Relaxed point defects in CaCe4N6 (C2/m)

Each is one defect in a periodic cell, named by the atoms that it adds and removes. Nearby atoms may have rearranged, and its site needn't be the most stable one. Unless it was free, the lattice is the bulk crystal's, which may come from another functional.

One interstitial He atom (Ca5Ce20HeN30), relaxed in r2SCAN with the lattice free:
56
Lattice="8.0479 -0.0001 -5.633 -7.1906 -5.3407 -5.8507 -0.8722 16.0649 11.4628" pbc="T T T"
N 0.808 -3.187 -7.244
N 3.852 -2.205 -7.198
N 1.095 -0.023 -7.161
Ce 1.944 -1.763 -5.71
Ce 1.932 1.728 -5.717
N -3.321 -0.005 -4.356
N -6.074 -2.194 -4.309
N 2.782 -0.012 -4.262
N 0.021 2.167 -4.229
N 3.072 3.156 -4.184
N 6.11 2.164 -4.138
Ce -2.087 -1.716 -2.888
Ca -5.139 -0.013 -2.945
Ca 0.956 -0.022 -2.859
Ce -2.093 1.679 -2.911
Ce 4.013 1.672 -2.822
Ce 0.958 3.642 -2.849
Ce 7.055 3.637 -2.76
Ca 4.004 5.335 -2.817
N -4.205 2.167 -1.575
N 1.895 2.16 -1.481
N -1.155 3.155 -1.531
N -0.856 -0.032 -1.439
N 4.95 3.145 -1.442
N 2.186 5.325 -1.404
Ce -3.079 7.085 -0.05
Ce -0.027 1.72 0.008
Ce -3.066 3.594 -0.044
Ce 3.034 3.585 0.049
Ce 3.022 7.077 0.041
Ce -0.03 8.949 -0.007
N -2.229 5.345 1.401
N -4.987 7.527 1.438
N 0.791 10.702 1.433
N 1.107 7.516 1.532
N -1.942 8.509 1.484
N 4.162 8.501 1.571
Ce -7.095 7.037 2.759
Ce -0.999 7.025 2.85
Ce -4.043 8.999 2.813
Ce 2.043 8.99 2.912
Ca -1.004 10.693 2.85
Ca 5.1 10.685 2.949
Ce 2.036 12.387 2.889
N -6.157 8.508 4.141
N -3.108 7.516 4.181
N -0.053 8.498 4.228
N -2.797 10.681 4.27
N 6.025 12.863 4.31
N 3.274 10.675 4.352
Ce -1.965 8.942 5.715
He -5.023 10.692 5.675
Ce -1.976 12.437 5.709
N -1.135 10.696 7.162
N -3.896 12.879 7.195
N -0.841 13.864 7.243
